Relaxed structures from a DFT study of an O vacancy near the interface of amorphous HfO2 on amorphous In3GaZn2O8

They can include metastable forms and reference structures, such as a clean host or a free molecule. Learned potentials proposed many of the starting structures, and made any amorphous part.

A reaction's end (Ga10H2Hf40In30O159Zn20), relaxed in r2SCAN:
261
Lattice="11 0 0 0 11 0 0 0 26.6804" pbc="T T T"
O 7.937 0.965 0.006
O 4.338 5.733 0.336
O 5.092 10.997 0.527
O 3.441 8.279 0.707
Ga 0.843 4.117 0.759
In 9.626 1.9 0.978
O 10.387 5.292 0.978
Zn 5.044 1.882 1.082
O 0.381 7.696 1.115
O 7.515 9.638 1.449
O 6.975 5.316 1.476
Zn 6.877 7.451 1.511
O 8.815 7.317 1.654
In 9.685 9.424 1.764
O 0.748 10.174 1.833
In 1.89 0.951 1.921
O 0.594 2.631 1.924
O 1.909 5.092 1.997
In 4.749 9.532 1.973
In 3.631 6.531 2.1
Zn 7.223 0.41 2.212
O 3.57 2.193 2.418
In 8.83 5.224 2.442
O 9.248 0.428 2.478
O 6.415 2.284 2.5
Zn 5.88 4.117 2.47
Ga 0.726 6.481 2.487
O 9.127 3.17 2.815
O 5.341 7.652 2.781
O 3.111 10.476 2.981
Zn 3.004 3.814 3.298
O 2.12 7.367 3.332
O 4.571 5.049 3.473
O 5.783 10.727 3.497
O 10.478 5.943 3.711
In 1.52 9.286 3.673
Zn 4.255 0.91 3.834
O 10.255 9.099 3.873
Zn 7.699 2.406 3.983
In 10.988 3.356 4.009
O 0.669 1.272 4.279
O 7.855 5.631 4.29
In 9.92 0.13 4.515
In 5.735 6.586 4.684
In 9.21 7.405 4.676
O 1.839 3.97 4.789
O 7.251 8.105 4.867
O 7.98 0.683 4.958
In 6.607 9.958 5.297
O 3.489 1.376 5.492
O 7.03 3.091 5.697
O 9.777 3.666 5.658
O 3.815 6.922 5.691
O 1.821 9.336 5.747
Ga 8.065 4.645 5.888
In 1.525 1.131 6.23
In 2.593 5.272 6.228
O 4.715 9.726 6.304
O 6.283 5.509 6.385
O 10.624 0.038 6.523
Ga 3.321 8.49 6.51
O 9.872 7.943 6.563
Ga 4.244 0.426 6.893
Zn 5.472 3.591 6.885
In 7.61 1.419 6.979
Zn 0.297 9.175 6.973
O 7.417 10.346 7.202
O 5.548 1.577 7.429
O 3.797 4.234 7.516
O 8.794 5.309 7.479
O 0.993 5.537 7.477
In 10.567 3.977 7.673
O 2.721 0.301 7.896
O 0.839 2.249 7.92
Ga 9.127 7.052 7.948
O 9.061 2.328 8.094
Zn 6.339 6.068 8.189
O 2.82 8.103 8.249
In 10.304 0.582 8.565
O 6.314 4.083 8.817
O 7.52 7.557 8.761
O 0.483 9.764 8.858
Zn 1.46 6.73 8.968
In 7.009 9.675 9.098
Zn 2.124 1.937 9.348
O 10.403 7.025 9.288
Zn 5.397 1.304 9.431
In 2.626 9.796 9.516
In 4.295 4.463 9.566
O 4.952 10.371 9.604
O 7.268 1.193 9.705
O 9.039 10.027 9.731
In 8.002 3.359 9.755
O 10.037 4.239 9.804
O 5.256 6.436 9.838
O 3.972 2.441 9.892
O 2.633 5.651 10.236
Ga 10.501 8.8 10.251
O 10.418 1.199 10.523
O 2.304 0.452 10.738
O 1.338 8.026 10.7
Ga 9.792 5.907 10.778
In 7 7.067 11.008
In 3.743 7.199 11.115
O 1.642 2.958 11.192
O 7.996 5.26 11.169
O 6.643 9.101 11.181
In 8.514 0.558 11.251
O 9.157 7.66 11.336
In 10.594 3.03 11.591
O 3.534 9.158 11.621
Ga 5.14 10.128 11.573
Zn 0.754 0.386 11.843
O 8.482 2.688 11.77
In 3.551 1.918 11.933
O 4.05 4.077 12.091
In 2.022 4.788 12.106
O 10.799 9.693 12.071
O 5.427 0.89 12.239
O 10.862 5.243 12.178
O 5.388 6.77 12.55
In 1.348 8.358 12.781
Zn 8.045 4.214 12.9
In 9.13 8.798 13.102
O 8.078 10.709 13.06
O 10.811 1.504 13.157
O 2.58 6.593 13.185
Ga 4.976 5.107 13.263
O 2.605 0.998 13.575
O 5.211 9.856 13.688
O 6.394 4.102 13.8
O 10.713 7.513 13.872
O 1.218 3.925 13.957
Zn 5.866 8.047 13.996
O 7.721 7.709 14.077
Hf 6.362 0.423 14.225
Zn 3.381 10.372 14.333
O 9.197 4.595 14.41
Hf 10.972 5.595 14.365
Zn 9.771 0.711 14.676
Hf 1.173 2.029 14.69
O 2.243 8.779 14.67
O 4.313 5.302 15.003
O 5.205 1.936 15.099
Hf 3.135 7.001 15.344
O 8.077 0.443 15.418
O 0.477 10.945 15.389
Zn 8.287 6.729 15.574
O 10.421 2.424 15.672
O 4.899 7.979 15.689
Hf 5.817 3.908 15.77
O 1.486 5.914 15.815
O 2.46 2.379 16.226
O 10 5.968 16.249
O 5.85 10.765 16.185
O 3.117 10.725 16.291
O 7.485 2.82 16.391
Hf 9.257 3.875 16.424
O 6.944 5.468 16.382
Hf 1.369 9.745 16.678
Hf 4.341 1.209 16.848
O 7.646 7.961 17.058
Hf 5.816 8.948 17.211
Hf 7.799 0.934 17.337
O 4.652 3.42 17.346
O 2.484 7.837 17.269
O 10.794 8.305 17.37
O 0.144 4.124 17.587
Hf 0.643 6.438 17.624
O 9.492 10.701 17.69
Hf 2.029 3.322 17.904
O 8.633 4.67 18.215
O 5.947 1.282 18.31
O 9.242 2.093 18.273
Hf 7.082 6.037 18.348
O 5.307 7.412 18.448
Hf 9.051 8.823 18.352
O 4.487 9.931 18.542
O 7.233 10.04 18.539
O 1.31 10.673 18.491
O 3.367 1.891 18.679
O 2.202 5.204 18.688
O 0.894 2.144 19.113
Hf 10.499 0.581 19.254
O 5.992 4.826 19.35
Hf 5.254 3.003 19.424
Hf 10.059 3.697 19.425
Hf 3.618 8.188 19.399
O 10.692 5.911 19.485
O 8.34 7.204 19.499
O 1.513 7.759 19.757
O 10.048 9.477 20.012
Hf 2.517 0.674 20.096
Hf 5.92 10.717 20.055
O 6.848 2.416 20.485
Hf 1.551 5.798 20.577
O 4.532 1.047 20.726
O 9.837 1.974 20.737
O 8.738 4.522 20.745
O 3.635 6.602 20.659
O 2.72 9.717 20.821
O 5.089 9.065 20.929
O 0.657 0.21 21.017
O 0.506 4.02 20.994
O 4.316 3.698 21.111
Hf 9.311 6.371 21.139
Hf 0.72 9.096 21.236
O 7.345 10.685 21.417
O 2.32 1.964 21.691
O 0.124 6.984 21.885
Hf 7.528 3.444 21.974
Hf 0.355 2.205 22.085
O 8.075 7.664 22.098
Hf 4.467 5.494 22.169
O 6.474 5.193 22.359
O 2.287 5.515 22.464
Hf 4.179 2.167 22.633
Hf 3.927 9.128 22.645
Hf 8.246 9.572 22.69
O 10.258 9.552 22.777
O 1.978 8.47 22.924
O 4.17 0.055 23.122
O 8.918 5.437 23.102
O 6.213 2.367 23.249
O 4.912 7.359 23.241
O 8.893 2.642 23.327
O 4.11 4.091 23.586
Hf 1.398 6.661 23.748
O 0.642 0.762 23.753
O 0.453 3.35 23.786
Hf 7.248 6.605 23.778
H 10.595 8.086 24.092
O 7.334 8.659 24.285
O 8.627 10.964 24.317
O 3.261 1.929 24.511
Hf 9.735 4.239 24.572
Hf 7.507 1.753 24.737
H 0.1 8.234 24.676
Hf 10.539 10.401 24.748
O 3.892 9.224 24.847
O 6.144 0.208 24.945
O 5.771 5.781 25.016
O 10.992 5.918 25.048
O 2.885 6.294 24.969
Hf 4.136 0.173 25.279
Hf 1.247 1.987 25.303
O 8.364 6.186 25.492
O 8.095 3.507 25.58
Hf 3.944 4.307 25.563
Hf 4.514 7.392 25.634
Hf 7.315 9.892 26.078
O 10.841 0.68 26.221
O 10.651 3.167 26.195
O 9.395 9.085 26.194
O 5.359 3.097 26.303
O 2.198 3.633 26.264
Zn 6.807 4.726 26.341
O 2.473 0.625 26.526
Hf 9.88 6.976 26.53
O 6.095 8.273 26.559
In 1.613 9.17 26.665

A reaction's end (Ga10H2Hf40In30O159Zn20), relaxed in r2SCAN:
261
Lattice="11 0 0 0 11 0 0 0 26.6804" pbc="T T T"
O 4.325 5.781 0.326
In 1.784 9.386 0.333
O 5.123 0.017 0.525
Ga 0.842 4.108 0.726
O 3.52 8.327 0.737
O 10.497 5.397 0.939
O 0.467 7.786 0.921
In 9.64 1.839 0.951
Zn 5.028 1.884 1.103
O 7.007 5.315 1.425
Zn 6.913 7.406 1.441
O 7.428 9.654 1.481
O 8.873 7.35 1.576
In 9.629 9.406 1.784
O 0.586 2.66 1.927
O 0.71 10.238 1.948
O 1.945 5.088 1.963
In 4.884 9.538 1.989
In 1.882 1.016 2.064
In 3.654 6.551 2.11
Zn 7.223 0.445 2.226
Ga 0.71 6.501 2.312
Zn 5.912 4.131 2.442
In 8.876 5.264 2.364
O 9.236 0.42 2.477
O 3.588 2.207 2.47
O 6.431 2.293 2.499
O 9.139 3.203 2.78
O 5.394 7.631 2.772
O 3.142 10.444 2.958
O 2.075 7.393 3.225
Zn 3.018 3.862 3.293
O 4.605 5.058 3.457
O 5.809 10.744 3.548
O 10.519 5.975 3.632
In 1.547 9.283 3.738
Zn 4.273 0.895 3.853
O 10.262 9.103 3.885
Zn 7.735 2.437 3.972
In 10.994 3.421 3.984
O 0.703 1.293 4.255
O 7.894 5.635 4.253
In 9.949 0.145 4.508
In 5.773 6.593 4.668
In 9.249 7.39 4.673
O 1.855 3.965 4.798
O 7.289 8.108 4.878
O 8.017 0.708 4.959
In 6.651 9.959 5.325
O 3.499 1.359 5.502
O 9.797 3.686 5.646
O 7.046 3.107 5.688
O 3.822 6.927 5.657
O 1.854 9.306 5.783
Ga 8.082 4.662 5.868
In 1.541 1.184 6.234
In 2.606 5.279 6.229
O 4.75 9.718 6.333
O 6.306 5.523 6.371
O 10.669 0.055 6.513
Ga 3.365 8.474 6.538
O 9.899 7.944 6.561
Ga 4.255 0.417 6.911
Zn 5.49 3.597 6.877
In 7.625 1.439 6.971
Zn 0.314 9.182 6.984
O 7.465 10.363 7.213
O 5.563 1.579 7.422
O 3.818 4.245 7.509
O 8.808 5.321 7.465
O 1.007 5.548 7.475
In 10.575 3.991 7.674
O 2.726 0.308 7.903
O 0.853 2.272 7.925
Ga 9.139 7.062 7.946
O 9.081 2.334 8.087
Zn 6.358 6.067 8.184
O 2.854 8.092 8.274
In 10.314 0.584 8.562
O 6.329 4.083 8.807
O 7.529 7.563 8.755
O 0.495 9.765 8.863
Zn 1.467 6.73 8.978
In 7.023 9.68 9.1
O 10.409 7.026 9.29
Zn 5.416 1.315 9.431
Zn 2.131 1.939 9.357
In 2.637 9.8 9.521
In 4.308 4.463 9.565
O 4.971 10.381 9.596
O 7.286 1.202 9.707
O 9.052 10.029 9.734
In 8.014 3.36 9.756
O 10.044 4.243 9.803
O 5.268 6.431 9.832
O 3.984 2.443 9.892
O 2.642 5.646 10.237
Ga 10.508 8.799 10.257
O 10.432 1.201 10.519
O 2.312 0.454 10.741
O 1.339 8.02 10.707
Ga 9.796 5.907 10.782
In 7.004 7.065 11.01
In 3.75 7.198 11.107
O 1.649 2.958 11.194
O 7.999 5.257 11.17
O 6.649 9.097 11.178
In 8.53 0.561 11.257
O 9.16 7.658 11.338
In 10.602 3.03 11.596
O 3.545 9.158 11.601
Ga 5.149 10.128 11.569
Zn 0.763 0.381 11.849
O 8.492 2.689 11.77
In 3.557 1.917 11.937
O 4.053 4.074 12.091
In 2.026 4.787 12.112
O 10.802 9.688 12.077
O 5.432 0.889 12.237
O 10.865 5.241 12.181
O 5.388 6.766 12.547
In 1.34 8.344 12.789
Zn 8.042 4.208 12.903
In 9.127 8.793 13.107
O 8.076 10.702 13.056
O 10.806 1.496 13.155
O 2.581 6.588 13.189
Ga 4.978 5.104 13.265
O 2.6 0.987 13.571
O 5.207 9.85 13.684
O 6.39 4.093 13.8
O 10.707 7.503 13.88
O 1.215 3.917 13.957
Zn 5.864 8.042 13.999
O 7.718 7.696 14.074
Hf 6.356 0.417 14.227
Zn 3.376 10.363 14.337
O 9.193 4.584 14.412
Hf 10.966 5.584 14.376
Zn 9.767 0.701 14.68
Hf 1.168 2.02 14.69
O 2.238 8.767 14.675
O 4.307 5.292 15.002
O 5.191 1.924 15.095
O 8.068 0.433 15.413
Hf 3.129 6.987 15.351
O 0.471 10.93 15.386
Zn 8.279 6.714 15.575
O 10.418 2.413 15.668
O 4.889 7.971 15.687
Hf 5.806 3.893 15.772
O 1.479 5.901 15.828
O 2.451 2.366 16.226
O 5.846 10.758 16.191
O 9.991 5.953 16.256
O 3.11 10.711 16.293
O 7.47 2.803 16.384
Hf 9.246 3.857 16.428
O 6.934 5.453 16.38
Hf 1.361 9.727 16.675
Hf 4.33 1.201 16.85
O 7.626 7.945 17.054
Hf 5.797 8.935 17.218
Hf 7.778 0.917 17.334
O 4.64 3.404 17.346
O 2.481 7.821 17.278
O 10.787 8.288 17.375
O 0.131 4.106 17.59
Hf 0.638 6.421 17.644
O 9.468 10.681 17.674
Hf 2.013 3.308 17.907
O 8.617 4.649 18.215
O 5.93 1.271 18.319
O 9.231 2.077 18.252
Hf 7.066 6.016 18.347
Hf 9.034 8.805 18.343
O 5.292 7.391 18.449
O 4.469 9.907 18.548
O 7.213 10.023 18.542
O 1.294 10.656 18.483
O 3.351 1.876 18.68
O 2.186 5.179 18.709
O 0.883 2.125 19.112
Hf 10.482 0.558 19.236
O 5.971 4.807 19.343
Hf 5.225 2.992 19.438
Hf 10.043 3.671 19.43
Hf 3.601 8.155 19.404
O 10.675 5.876 19.494
O 8.331 7.183 19.491
O 1.491 7.723 19.755
O 10.018 9.467 20.003
Hf 2.496 0.658 20.093
Hf 5.896 10.699 20.058
O 6.819 2.418 20.497
Hf 1.522 5.765 20.612
O 4.509 1.037 20.729
O 9.818 1.933 20.709
O 8.709 4.495 20.734
O 3.612 6.575 20.678
O 2.701 9.696 20.801
O 5.066 9.043 20.935
O 0.633 0.18 21.007
O 0.477 3.984 21.022
O 4.285 3.69 21.137
Hf 9.286 6.342 21.134
Hf 0.695 9.07 21.223
O 7.323 10.669 21.413
O 2.292 1.926 21.704
O 0.094 6.965 21.879
Hf 7.484 3.458 21.982
Hf 0.311 2.13 22.09
O 8.034 7.623 22.087
Hf 4.406 5.484 22.217
O 6.417 5.195 22.366
O 2.236 5.561 22.515
Hf 4.142 2.146 22.648
Hf 3.889 9.133 22.638
Hf 8.224 9.534 22.672
O 10.232 9.464 22.767
O 1.929 8.524 22.925
O 4.189 0.042 23.118
O 8.869 5.377 23.09
O 6.188 2.355 23.257
O 8.894 2.591 23.262
O 4.843 7.365 23.269
O 4.041 4.06 23.627
O 0.602 0.674 23.745
O 0.432 3.242 23.806
Hf 7.24 6.586 23.779
Hf 1.304 6.738 23.78
O 7.325 8.641 24.281
O 8.64 10.916 24.281
O 3.207 1.841 24.53
Hf 9.725 4.172 24.535
Hf 7.537 1.692 24.674
Hf 10.538 10.213 24.709
H 10.855 8.087 24.773
O 6.147 0.185 24.919
O 3.85 9.235 24.859
O 5.744 5.78 24.998
O 10.98 5.778 24.994
O 2.798 6.368 25.019
Hf 4.149 0.16 25.287
Hf 1.192 1.889 25.294
H 1.316 9.423 25.317
O 8.046 3.483 25.499
O 8.364 6.211 25.482
Hf 3.876 4.342 25.596
Hf 4.502 7.404 25.602
Hf 7.306 9.894 26.078
O 10.857 0.569 26.214
O 10.602 3.123 26.208
O 2.164 3.564 26.246
Zn 6.775 4.686 26.301
Hf 9.954 7.055 26.331
O 9.36 9.17 26.255
O 5.275 3.157 26.374
O 6.093 8.27 26.542
O 2.478 0.524 26.623
O 7.938 0.956 26.651

A reaction's end (Ga10H2Hf40In30O159Zn20), relaxed in r2SCAN:
261
Lattice="11 0 0 0 11 0 0 0 26.6804" pbc="T T T"
In 1.646 9.33 0.247
O 4.291 5.606 0.303
O 5.027 10.944 0.501
Ga 0.849 4.158 0.642
O 3.408 8.239 0.631
O 10.364 5.336 0.85
In 9.499 2.023 0.855
O 0.414 7.726 0.904
Zn 5.014 1.861 1.023
O 7.442 9.63 1.397
O 6.898 5.417 1.533
Zn 6.85 7.542 1.544
O 8.822 7.396 1.6
O 0.48 2.632 1.693
In 9.598 9.518 1.786
O 0.675 10.189 1.894
O 1.866 5.069 1.961
In 4.674 9.545 2.019
In 3.627 6.453 2.083
In 1.702 1.02 2.233
Zn 7.192 0.384 2.257
O 3.512 2.192 2.342
Ga 0.695 6.51 2.334
O 9.189 0.515 2.422
O 6.379 2.286 2.415
In 8.81 5.287 2.369
Zn 5.885 4.125 2.522
O 9.088 3.24 2.77
O 5.268 7.659 2.754
O 3.034 10.469 3.026
O 2.083 7.396 3.185
Zn 2.99 3.791 3.334
O 4.534 5.037 3.495
O 5.754 10.726 3.497
O 10.493 5.955 3.612
Zn 4.274 0.953 3.779
In 1.499 9.236 3.829
Zn 7.689 2.435 3.936
O 10.231 9.136 3.873
In 10.916 3.558 3.978
O 0.648 1.417 4.178
O 7.872 5.676 4.265
In 9.925 0.199 4.503
In 5.724 6.615 4.683
In 9.201 7.434 4.683
O 7.222 8.142 4.802
O 7.967 0.716 4.924
O 1.824 3.906 4.85
In 6.611 9.982 5.33
O 3.496 1.45 5.419
O 7.017 3.126 5.65
O 9.762 3.754 5.679
O 3.832 6.926 5.731
Ga 8.046 4.69 5.873
O 1.846 9.155 5.873
In 1.528 1.465 6.184
In 2.599 5.278 6.247
O 4.712 9.762 6.345
O 6.276 5.519 6.371
O 10.731 0.173 6.489
O 9.835 8.046 6.561
Ga 3.396 8.461 6.634
Ga 4.218 0.489 6.829
In 7.613 1.471 6.946
Zn 5.462 3.614 6.859
Zn 0.27 9.273 6.975
O 7.463 10.394 7.21
O 5.545 1.599 7.41
O 0.975 5.634 7.447
O 3.777 4.203 7.53
O 8.751 5.399 7.484
In 10.532 4.081 7.693
O 2.699 0.457 7.84
Ga 9.107 7.148 7.948
O 0.836 2.394 7.958
O 9.053 2.37 8.096
Zn 6.435 6.067 8.175
O 2.998 8.13 8.457
In 10.337 0.656 8.555
O 6.335 4.079 8.797
O 7.512 7.634 8.777
O 0.521 9.813 8.873
Zn 1.393 6.743 8.981
In 7.033 9.757 9.114
O 10.381 7.083 9.288
Zn 5.391 1.328 9.4
Zn 2.119 2.088 9.389
In 2.633 10.01 9.429
In 4.339 4.474 9.568
O 4.895 10.402 9.638
O 7.256 1.174 9.719
O 9.082 10.069 9.745
In 8.014 3.377 9.758
O 10.04 4.29 9.819
O 5.317 6.431 9.786
O 3.994 2.467 9.928
O 2.662 5.676 10.187
Ga 10.523 8.839 10.274
O 10.447 1.249 10.53
In 3.714 7.434 10.631
O 1.328 7.982 10.72
O 2.316 0.535 10.775
Ga 9.783 5.957 10.781
In 6.988 7.129 11.031
O 1.656 3.028 11.206
O 7.986 5.311 11.154
O 6.633 9.168 11.182
In 8.54 0.591 11.25
O 9.156 7.705 11.356
In 10.621 3.072 11.624
Ga 5.116 10.166 11.6
O 3.514 9.166 11.718
Zn 0.757 0.408 11.848
O 8.512 2.719 11.766
In 3.577 1.963 11.978
O 4.053 4.107 12.087
In 2.059 4.876 12.07
O 10.842 9.707 12.092
O 10.881 5.296 12.169
O 5.435 0.907 12.293
O 5.32 6.84 12.495
In 1.417 8.377 12.787
Zn 8.08 4.273 12.859
In 9.152 8.823 13.13
O 8.113 10.768 13.078
O 10.841 1.496 13.197
Ga 5.015 5.171 13.187
O 2.37 6.535 13.379
O 2.63 1.052 13.645
O 6.415 4.122 13.718
O 5.259 9.886 13.736
O 1.203 3.912 13.943
O 10.724 7.582 13.921
O 7.704 7.716 14.049
Zn 5.832 8.036 13.98
Hf 6.432 0.397 14.26
Hf 0.033 5.648 14.325
Zn 3.42 10.396 14.337
O 9.231 4.642 14.367
Zn 9.822 0.665 14.688
Hf 1.183 2.062 14.732
O 2.264 8.8 14.746
O 4.358 5.274 14.966
O 5.188 1.928 15.062
Hf 3.154 6.922 15.328
O 0.549 0.007 15.529
O 8.216 0.142 15.51
Zn 8.272 6.733 15.544
O 10.347 2.401 15.678
Hf 5.848 3.874 15.668
O 4.89 8 15.687
O 1.476 5.864 15.826
O 5.907 10.804 16.238
O 7.533 2.671 16.254
Hf 9.195 3.888 16.333
O 6.988 5.395 16.328
O 9.986 5.951 16.26
O 3.234 10.723 16.305
O 2.407 2.423 16.362
Hf 1.476 9.675 16.643
Hf 4.369 1.262 16.827
O 7.672 7.932 17.05
O 2.501 7.73 17.244
Hf 5.886 8.935 17.24
Hf 7.865 0.826 17.334
O 4.884 3.41 17.378
O 10.819 8.29 17.367
O 10.966 3.959 17.64
Hf 0.579 6.378 17.57
Hf 1.771 3.108 18.1
O 9.644 10.621 18.102
O 8.443 4.549 18.189
O 5.989 1.252 18.296
Hf 6.879 5.95 18.349
O 5.226 7.307 18.282
Hf 9.082 8.676 18.41
O 2.144 5.092 18.528
O 7.315 10.016 18.477
O 9.043 2 18.583
O 2.074 10.078 18.558
O 3.367 1.864 18.72
O 4.804 9.776 18.886
O 0.803 1.618 19.134
Hf 3.413 8.223 19.107
Hf 5.224 2.937 19.396
Hf 9.854 3.756 19.423
O 10.609 5.882 19.404
O 8.117 7.067 19.421
O 5.883 4.848 19.668
O 1.447 7.694 19.72
Hf 10.019 0.582 19.815
Hf 2.499 0.438 20.035
Hf 6.246 10.985 20.09
O 9.959 8.582 20.292
Hf 1.628 5.756 20.4
O 3.672 6.654 20.409
O 6.806 2.181 20.498
O 0.728 3.886 20.55
O 4.526 0.925 20.718
O 8.687 4.618 20.8
O 8.276 10.845 20.84
O 0.594 10.785 20.888
O 4.175 3.514 21.005
O 2.967 9.449 20.98
O 9.782 2.232 21.114
Hf 9.295 6.53 21.093
Hf 0.705 8.822 21.33
O 2.233 1.78 21.708
Hf 4.587 5.387 21.783
O 6.027 9.75 21.751
O 0.245 6.72 21.875
Hf 7.571 3.324 21.967
O 7.9 7.685 21.987
Hf 0.486 2.599 22.147
O 2.502 5.353 22.165
O 6.513 5 22.398
Hf 8.068 9.605 22.505
Hf 4.14 2.077 22.578
Hf 4.239 9.109 22.588
O 5.069 7.223 22.936
O 10.204 9.388 22.918
O 6.176 2.22 23.138
O 8.937 5.661 23.102
O 1.953 8.206 23.085
O 4 0.02 23.154
O 4.175 4.029 23.431
O 0.404 4.112 23.466
O 8.654 2.925 23.637
Hf 1.335 6.054 23.615
Hf 7.169 6.612 23.667
O 0.424 1.155 23.769
H 1.812 8.703 23.911
O 8.449 0.102 24.044
O 7.318 8.659 24.226
O 3.259 1.911 24.562
Hf 10.258 10.593 24.607
Hf 9.572 4.458 24.72
O 3.925 9.081 24.726
O 2.909 6.098 24.828
O 6.061 0.178 24.916
Hf 7.235 1.931 24.939
O 5.736 5.723 24.996
O 10.91 6.197 25.039
Hf 4.093 0.073 25.233
H 0.948 9.3 25.203
Hf 4.018 4.195 25.393
Hf 1.312 1.857 25.48
O 8.312 6.093 25.492
Hf 4.442 7.271 25.672
O 10.782 3.228 25.911
O 5.511 2.886 26.034
O 9.358 9.175 26.046
Hf 7.219 9.859 26.004
O 8.201 3.467 26.058
O 10.802 0.64 26.249
O 2.269 3.584 26.228
Zn 6.838 4.859 26.395
O 2.404 0.356 26.474
Hf 9.803 7.14 26.452
O 6.069 8.184 26.48
O 7.922 0.846 26.572
